Relaxed structures from a DFT study of one Au atom on free-standing monolayer 1H-MoS2 with one S vacancy in the upper face

They can include metastable forms and reference structures, such as a clean host or a free molecule. Learned potentials proposed many of the starting structures, and made any amorphous part.

A slab (AuMo27S53, net moment 1 μB), relaxed in r2SCAN+rVV10:
81
Lattice="14.2758 8.2421 0 -14.2758 8.2421 0 0 0 17" pbc="T T F"
S -1.6 2.769 6.745
S 1.598 2.769 6.745
S -1.604 13.736 6.726
S 1.602 13.736 6.726
S -0.001 0.016 6.798
S -4.759 2.77 6.774
S 4.757 2.77 6.774
S -9.52 5.52 6.767
S -6.35 5.517 6.77
S -3.18 5.519 6.764
S -0.001 5.517 6.76
S 3.178 5.519 6.764
S 6.348 5.517 6.769
S 9.518 5.52 6.767
S -11.113 8.276 6.758
S -7.941 8.268 6.771
S -4.769 8.263 6.767
S -1.592 8.261 6.758
S 1.59 8.261 6.758
S 4.767 8.263 6.767
S 7.939 8.268 6.771
S 11.111 8.277 6.758
S -6.35 11.011 6.769
S -3.182 11.003 6.757
S -0.001 11.003 6.753
S 3.18 11.003 6.757
S 6.348 11.011 6.769
Mo -1.588 0.976 8.307
Mo 1.586 0.976 8.307
Mo -6.346 3.687 8.328
Mo -3.17 3.692 8.324
Mo -0.001 3.675 8.31
Mo 3.168 3.692 8.324
Mo 6.344 3.687 8.328
Mo -11.12 6.436 8.312
Mo -7.937 6.434 8.325
Mo -4.763 6.433 8.324
Mo -1.59 6.433 8.316
Mo 1.588 6.433 8.316
Mo 4.761 6.433 8.324
Mo 7.934 6.434 8.325
Mo 11.118 6.436 8.312
Mo -9.526 9.182 8.33
Mo -6.352 9.181 8.326
Mo -3.177 9.177 8.318
Mo -0.001 9.174 8.311
Mo 3.175 9.177 8.318
Mo 6.35 9.181 8.326
Mo 9.524 9.182 8.33
Mo -4.758 11.926 8.32
Mo -1.593 11.919 8.305
Mo 1.591 11.919 8.305
Mo 4.756 11.926 8.32
Mo -0.002 14.607 8.254
S -4.758 2.774 9.883
S -1.571 2.774 9.881
S 1.569 2.774 9.881
S 4.755 2.774 9.882
S -9.531 5.52 9.872
S -6.35 5.519 9.883
S -3.172 5.522 9.879
S -0.001 5.514 9.865
S 3.17 5.523 9.879
S 6.348 5.519 9.883
S 9.529 5.52 9.872
S -11.141 8.265 9.868
S -7.939 8.263 9.884
S -4.762 8.265 9.879
S -1.586 8.264 9.871
S 1.584 8.263 9.871
S 4.76 8.265 9.879
S 7.937 8.263 9.884
S 11.139 8.265 9.868
S -6.343 11.014 9.881
S -3.171 11.01 9.873
S -0.001 11.007 9.861
S 3.169 11.01 9.873
S 6.341 11.014 9.881
S -1.569 13.763 9.858
S 1.567 13.764 9.858
Au -0.001 0.014 10.274

A slab (AuMo27S53, net moment 1 μB), relaxed in r2SCAN+rVV10:
81
Lattice="14.2758 8.2421 0 -14.2758 8.2421 0 0 0 17" pbc="T T F"
Au 0.065 0.046 5.861
S -1.617 2.788 7.936
S 1.605 13.691 7.935
S 1.606 2.74 7.971
S 4.762 2.75 8.026
S -4.771 2.755 8.007
S -9.508 5.49 7.998
S -6.347 5.5 8.016
S -3.186 5.514 8.007
S 0 5.505 7.999
S 3.177 5.49 8.019
S 6.342 5.491 8.027
S 9.511 5.491 8.008
S -7.932 8.249 8.019
S -4.767 8.249 8.026
S -1.592 8.245 8.015
S 1.589 8.237 8.016
S 4.76 8.232 8.026
S 7.919 8.239 8.012
S 11.071 8.245 7.955
S -11.1 8.264 7.97
S -6.35 10.99 8.027
S -3.181 10.981 8.012
S 0 10.975 8.006
S 3.182 10.969 8.007
S 6.345 10.984 8.015
S -1.6 13.709 7.954
S 14.259 8.234 8.096
Mo 1.575 0.909 9.5
Mo -1.613 0.98 9.452
Mo -0.006 3.642 9.523
Mo -3.171 3.673 9.549
Mo 11.123 6.422 9.53
Mo -1.586 11.907 9.549
Mo 1.595 11.902 9.549
Mo 0.043 14.6 9.452
Mo 3.151 14.658 9.521
Mo -6.349 3.666 9.569
Mo 3.162 3.653 9.569
Mo 6.343 3.662 9.585
Mo -7.937 6.414 9.568
Mo -4.764 6.414 9.577
Mo -1.591 6.409 9.563
Mo 1.586 6.404 9.568
Mo 4.757 6.403 9.584
Mo 7.934 6.412 9.573
Mo -9.531 9.154 9.569
Mo -6.352 9.161 9.584
Mo -3.174 9.161 9.577
Mo 0 9.154 9.568
Mo 3.173 9.152 9.576
Mo 6.346 9.156 9.578
Mo 9.519 9.158 9.55
Mo -4.756 11.908 9.573
Mo 4.755 11.902 9.562
S -4.749 2.745 11.111
S -1.559 2.712 11.089
S 1.533 2.687 11.093
S 4.743 2.739 11.132
S -6.354 5.496 11.129
S -3.17 5.489 11.123
S -0.004 5.465 11.101
S 3.16 5.48 11.133
S 6.351 5.496 11.139
S 9.547 5.512 11.11
S -11.182 8.226 11.093
S -7.95 8.239 11.132
S -4.761 8.245 11.137
S -1.584 8.237 11.127
S 1.582 8.235 11.129
S 4.759 8.239 11.137
S 7.947 8.246 11.127
S 11.176 8.26 11.07
S -6.341 10.995 11.139
S -3.161 11.003 11.126
S 0.003 10.999 11.11
S 3.168 10.995 11.122
S 6.341 10.994 11.127
S 4.73 13.748 11.1
S -1.533 13.792 11.069
S 1.569 13.78 11.088

A slab (AuMo27S53, net moment 1 μB), relaxed in r2SCAN+rVV10:
81
Lattice="14.2758 8.2421 0 -14.2758 8.2421 0 0 0 17" pbc="T T F"
Au -2.071 13.561 5.809
S 0.01 0.007 7.953
S -1.593 2.734 8.011
S 1.609 2.733 8.015
S -11.098 8.264 8.011
S 11.11 8.261 8.012
S -1.564 13.733 8.047
S 1.57 13.738 8.016
S -4.757 2.75 8.065
S 4.768 2.752 8.067
S -9.508 5.495 8.054
S -6.338 5.497 8.073
S -3.169 5.492 8.069
S 0.006 5.496 8.057
S 3.179 5.492 8.072
S 6.346 5.498 8.076
S 9.516 5.496 8.056
S -7.925 8.248 8.069
S -4.753 8.242 8.081
S -1.582 8.242 8.077
S 1.592 8.242 8.077
S 4.761 8.244 8.083
S 7.934 8.247 8.071
S -6.338 10.99 8.075
S -3.163 10.986 8.07
S 0.005 10.985 8.068
S 3.169 10.992 8.072
S 6.347 10.989 8.074
Mo -12.727 9.126 9.525
Mo 12.739 9.124 9.521
Mo 0.013 14.729 9.54
Mo -3.158 3.645 9.611
Mo 0.006 3.626 9.576
Mo 3.17 3.647 9.614
Mo -6.34 3.663 9.628
Mo 6.349 3.664 9.63
Mo -11.123 6.432 9.575
Mo -7.933 6.416 9.621
Mo -4.751 6.405 9.633
Mo -1.58 6.4 9.623
Mo 1.589 6.401 9.625
Mo 4.76 6.408 9.635
Mo 7.94 6.415 9.626
Mo 11.128 6.43 9.582
Mo -9.529 9.161 9.613
Mo -6.343 9.159 9.633
Mo -3.165 9.16 9.636
Mo 0.006 9.158 9.631
Mo 3.173 9.164 9.635
Mo 6.352 9.16 9.634
Mo 9.54 9.16 9.613
Mo -4.746 11.912 9.623
Mo -1.572 11.915 9.62
Mo 1.578 11.927 9.615
Mo 4.755 11.914 9.622
S -1.533 2.66 11.124
S 1.544 2.663 11.128
S -11.189 8.242 11.129
S 11.199 8.242 11.131
S -1.536 13.823 11.132
S 1.55 13.83 11.133
S -4.74 2.741 11.175
S -9.546 5.518 11.158
S -6.347 5.496 11.183
S -3.156 5.472 11.18
S 0.005 5.451 11.16
S 3.166 5.474 11.182
S 6.354 5.497 11.187
S 9.552 5.515 11.164
S -7.947 8.244 11.18
S -4.754 8.24 11.19
S -1.578 8.233 11.186
S 1.588 8.235 11.187
S 4.762 8.245 11.191
S 7.957 8.245 11.181
S -9.524 10.983 11.178
S -6.334 10.996 11.184
S -3.157 11.007 11.185
S 0.007 11.004 11.181
S 3.163 11.014 11.181
S 6.344 10.998 11.184

A slab (AuMo27S53, net moment 1 μB), relaxed in r2SCAN+rVV10:
81
Lattice="14.2758 8.2421 0 -14.2758 8.2421 0 0 0 17" pbc="T T F"
Au -0.018 0.55 5.786
S -0.001 0.03 8.035
S -1.605 2.752 8.042
S 1.604 2.752 8.042
S -11.111 8.277 8.037
S 11.109 8.277 8.037
S -1.564 13.736 8.037
S 1.562 13.736 8.036
S -4.763 2.766 8.093
S 4.761 2.766 8.093
S -9.521 5.51 8.081
S -6.347 5.511 8.099
S -3.178 5.509 8.095
S -0.001 5.512 8.081
S 3.177 5.509 8.095
S 6.346 5.511 8.099
S 9.519 5.51 8.081
S -7.935 8.262 8.094
S -4.762 8.257 8.105
S -1.59 8.255 8.098
S 1.588 8.255 8.098
S 4.76 8.257 8.105
S 7.934 8.262 8.094
S -6.345 11.004 8.099
S -3.17 11 8.092
S -0.001 10.994 8.091
S 3.169 11 8.092
S 6.343 11.004 8.099
Mo -1.546 0.922 9.563
Mo 1.543 0.921 9.563
Mo -0.001 3.646 9.603
Mo -3.167 3.667 9.643
Mo 3.165 3.667 9.643
Mo -11.141 6.442 9.601
Mo -7.943 6.43 9.646
Mo -1.588 6.417 9.647
Mo 1.586 6.417 9.647
Mo 7.941 6.43 9.646
Mo 11.14 6.441 9.601
Mo -9.539 9.174 9.638
Mo 9.537 9.174 9.639
Mo -4.75 11.925 9.647
Mo -1.579 11.929 9.637
Mo 1.577 11.929 9.637
Mo 4.749 11.925 9.647
Mo 0 14.705 9.555
Mo -6.346 3.679 9.654
Mo 6.345 3.678 9.654
Mo -4.76 6.423 9.658
Mo 4.759 6.423 9.658
Mo -6.352 9.174 9.657
Mo -3.172 9.175 9.657
Mo -0.001 9.17 9.653
Mo 3.17 9.175 9.657
Mo 6.35 9.174 9.657
S -1.541 2.696 11.164
S 1.539 2.696 11.163
S -4.748 2.755 11.203
S 4.747 2.755 11.203
S -9.558 5.531 11.182
S -6.357 5.512 11.209
S -3.166 5.495 11.207
S -0.001 5.472 11.183
S 3.164 5.495 11.207
S 6.355 5.512 11.209
S 9.556 5.53 11.182
S -1.585 8.249 11.209
S 1.584 8.249 11.209
S -11.198 8.257 11.157
S -7.956 8.258 11.204
S -4.762 8.258 11.214
S 4.76 8.258 11.214
S 7.954 8.258 11.204
S 11.196 8.257 11.157
S -6.339 11.011 11.209
S -3.162 11.02 11.205
S -0.001 11.014 11.2
S 3.16 11.02 11.205
S 6.338 11.011 11.209
S -1.54 13.823 11.155
S 1.539 13.823 11.155

A slab (AuMo27S53, net moment 1 μB), relaxed in r2SCAN+rVV10:
81
Lattice="14.2758 8.2421 0 -14.2758 8.2421 0 0 0 17" pbc="T T F"
S -13.569 7.855 6.456
S -10.782 8.163 7.014
S 1.792 13.53 7.025
S 1.597 2.777 7.085
S -1.622 13.77 7.103
S -1.658 2.951 7.208
S -9.337 5.391 7.19
S 3.148 5.483 7.248
S -0.009 5.588 7.239
S -7.803 8.199 7.242
S 10.762 8.189 7.22
S 3.254 10.92 7.25
S -9.497 10.965 7.211
S -3.167 11.027 7.248
S 0.022 11.004 7.21
S -6.248 5.435 7.32
S 6.268 5.43 7.281
S 9.435 5.475 7.279
S -3.162 5.703 7.252
S 7.697 8.119 7.269
S 4.701 8.195 7.31
S -4.727 8.294 7.299
S -1.568 8.332 7.27
S 1.584 8.264 7.266
S 6.424 10.93 7.329
S -6.347 10.981 7.269
S 9.64 10.901 7.454
Au -0.907 0.582 7.793
Mo -12.505 8.975 8.355
Mo 0.251 14.64 8.379
Mo -10.982 6.346 8.622
Mo 3.142 3.591 8.735
Mo 0.028 3.723 8.745
Mo -9.442 9.103 8.735
Mo 1.649 11.889 8.742
Mo -1.538 11.99 8.735
Mo -7.856 6.378 8.814
Mo 1.576 6.426 8.81
Mo 11.075 6.417 8.769
Mo -1.569 6.531 8.844
Mo 3.149 9.142 8.847
Mo -6.318 9.174 8.841
Mo -3.14 9.234 8.839
Mo 0.017 9.222 8.815
Mo -7.966 11.852 8.821
Mo -4.765 11.906 8.818
Mo 4.813 11.867 8.82
Mo -3.104 4.041 8.903
Mo 4.698 6.346 8.85
Mo 7.805 6.333 8.865
Mo -4.73 6.487 8.88
Mo 9.147 8.9 8.926
Mo 6.252 9.096 8.9
Mo 11.422 9.827 8.934
Mo 7.974 11.873 8.909
S 1.516 2.452 10.125
S -11.157 8.169 10.137
S 1.621 13.85 10.149
S -1.382 13.96 10.143
S -9.508 5.497 10.314
S -9.582 10.905 10.324
S 0.027 11.096 10.327
S -1.542 2.914 10.422
S 3.101 5.385 10.357
S 6.249 5.386 10.418
S -6.316 5.493 10.425
S 0.024 5.506 10.353
S -7.923 8.22 10.365
S 4.652 8.177 10.432
S -4.733 8.334 10.418
S 1.558 8.254 10.389
S -1.545 8.356 10.402
S 9.621 10.926 10.421
S -6.351 10.995 10.391
S 3.177 11.012 10.369
S 6.345 10.975 10.435
S -3.102 11.099 10.353
S -4.758 13.714 10.352
S -3.134 5.729 10.512
S 7.685 8.08 10.544
S 10.891 8.112 10.472

A slab (AuMo27S53, net moment 1 μB), relaxed in r2SCAN+rVV10:
81
Lattice="14.2758 8.2421 0 -14.2758 8.2421 0 0 0 17" pbc="T T F"
S -14.073 8.356 5.465
Au 14.234 8.218 7.709
S -4.76 2.748 8.422
S -1.584 2.689 8.396
S 1.564 2.678 8.392
S 4.753 2.744 8.415
S -6.351 5.497 8.427
S -3.175 5.479 8.425
S -0.005 5.478 8.414
S 3.166 5.476 8.42
S 6.346 5.497 8.424
S 9.532 5.504 8.413
S -7.951 8.246 8.42
S -4.762 8.242 8.43
S -1.589 8.236 8.427
S 1.584 8.236 8.427
S 4.756 8.24 8.43
S 7.946 8.248 8.422
S -11.175 8.258 8.392
S 11.173 8.265 8.393
S -6.343 10.99 8.424
S -3.16 11 8.422
S -0.001 10.989 8.422
S 3.157 10.996 8.425
S 6.338 10.99 8.427
S 4.741 13.742 8.414
S -1.532 13.786 8.393
S 1.536 13.768 8.396
Mo 1.456 0.841 9.905
Mo -1.478 0.86 9.917
Mo -0.006 3.611 9.944
Mo 11.149 6.437 9.945
Mo 3.123 14.674 9.944
Mo 0.005 14.775 9.917
Mo -3.165 3.637 9.975
Mo 3.154 3.629 9.965
Mo 6.341 3.661 9.976
Mo -7.95 6.416 9.975
Mo -4.76 6.404 9.983
Mo -1.588 6.394 9.977
Mo 1.581 6.392 9.975
Mo 4.753 6.4 9.98
Mo 7.945 6.416 9.973
Mo -9.556 9.16 9.965
Mo -6.357 9.159 9.98
Mo -3.171 9.165 9.982
Mo -0.003 9.156 9.981
Mo 3.166 9.161 9.983
Mo 6.351 9.157 9.982
Mo 9.549 9.161 9.969
Mo -4.747 11.915 9.973
Mo -1.567 11.932 9.969
Mo 1.567 11.925 9.975
Mo 4.743 11.913 9.977
Mo 7.928 11.904 9.981
S -1.54 2.645 11.502
S 1.53 2.628 11.491
S 4.741 2.737 11.526
S -0.003 5.449 11.517
S -6.358 5.498 11.534
S -3.167 5.472 11.535
S 3.159 5.462 11.529
S 6.352 5.495 11.53
S 9.554 5.517 11.514
S -7.966 8.247 11.529
S -4.764 8.244 11.535
S -1.588 8.233 11.534
S 1.582 8.229 11.534
S 4.758 8.237 11.535
S 7.959 8.245 11.529
S -11.235 8.254 11.491
S 11.221 8.251 11.499
S -6.342 10.996 11.53
S -3.157 11.013 11.529
S -0.004 11.001 11.533
S 3.155 11.006 11.535
S 6.336 10.993 11.534
S 9.525 10.98 11.532
S -1.52 13.834 11.499
S 1.52 13.828 11.502
S 4.717 13.758 11.517

A slab (AuMo27S53, net moment 1 μB), relaxed in r2SCAN+rVV10:
81
Lattice="14.2758 8.2421 0 -14.2758 8.2421 0 0 0 17" pbc="T T F"
S 1.158 14.392 6.004
Au 0.054 16.375 7.229
S -1.567 2.711 7.802
S 1.569 2.742 7.805
S -4.764 2.765 7.838
S -9.547 5.549 7.846
S -3.184 5.502 7.841
S -0.013 5.518 7.826
S 3.164 5.511 7.842
S -1.614 8.262 7.847
S 1.572 8.265 7.837
S 4.756 8.266 7.846
S 7.94 8.268 7.849
S 11.163 8.261 7.827
S -0.043 11.007 7.837
S 3.157 11.02 7.827
S 6.332 11.021 7.846
S 4.753 2.777 7.861
S -6.36 5.525 7.853
S 6.336 5.52 7.86
S 9.502 5.516 7.861
S -11.156 8.313 7.863
S -7.958 8.279 7.867
S -4.781 8.266 7.866
S -6.358 11.014 7.874
S -3.191 11.016 7.868
S -1.609 13.766 7.851
S 1.483 13.863 7.925
Mo -1.462 0.884 9.332
Mo 1.459 0.96 9.354
Mo -6.351 3.687 9.399
Mo -3.162 3.654 9.382
Mo -0.005 3.66 9.362
Mo 3.149 3.677 9.397
Mo 6.33 3.693 9.423
Mo -7.956 6.438 9.411
Mo -4.766 6.423 9.409
Mo -1.597 6.421 9.393
Mo 1.573 6.428 9.389
Mo 4.742 6.436 9.406
Mo 7.924 6.442 9.414
Mo 11.106 6.437 9.405
Mo -11.129 6.493 9.401
Mo -9.555 9.201 9.42
Mo -6.367 9.18 9.427
Mo -3.189 9.179 9.418
Mo -0.02 9.18 9.393
Mo 3.161 9.192 9.389
Mo 6.343 9.187 9.4
Mo 9.545 9.183 9.391
Mo -4.771 11.934 9.427
Mo -1.6 11.936 9.419
Mo 1.546 11.917 9.365
Mo 4.731 11.948 9.392
Mo -0.143 14.765 9.402
S -1.533 2.672 10.916
S 1.525 2.711 10.94
S -4.747 2.763 10.946
S -3.167 5.483 10.95
S -0.01 5.492 10.935
S -11.236 8.311 10.946
S 1.575 8.265 10.944
S 11.218 8.282 10.928
S 3.141 11.033 10.939
S 6.326 11.024 10.949
S 1.496 13.829 10.899
S 4.728 2.782 10.972
S -9.556 5.535 10.958
S -6.359 5.513 10.961
S 3.146 5.51 10.955
S 6.329 5.533 10.971
S 9.511 5.536 10.972
S -7.971 8.266 10.977
S -4.772 8.252 10.973
S -1.594 8.251 10.957
S 4.745 8.278 10.952
S 7.949 8.283 10.957
S -6.361 11.016 10.983
S -3.181 11.014 10.979
S -0.005 11.012 10.953
S -1.593 13.811 10.996
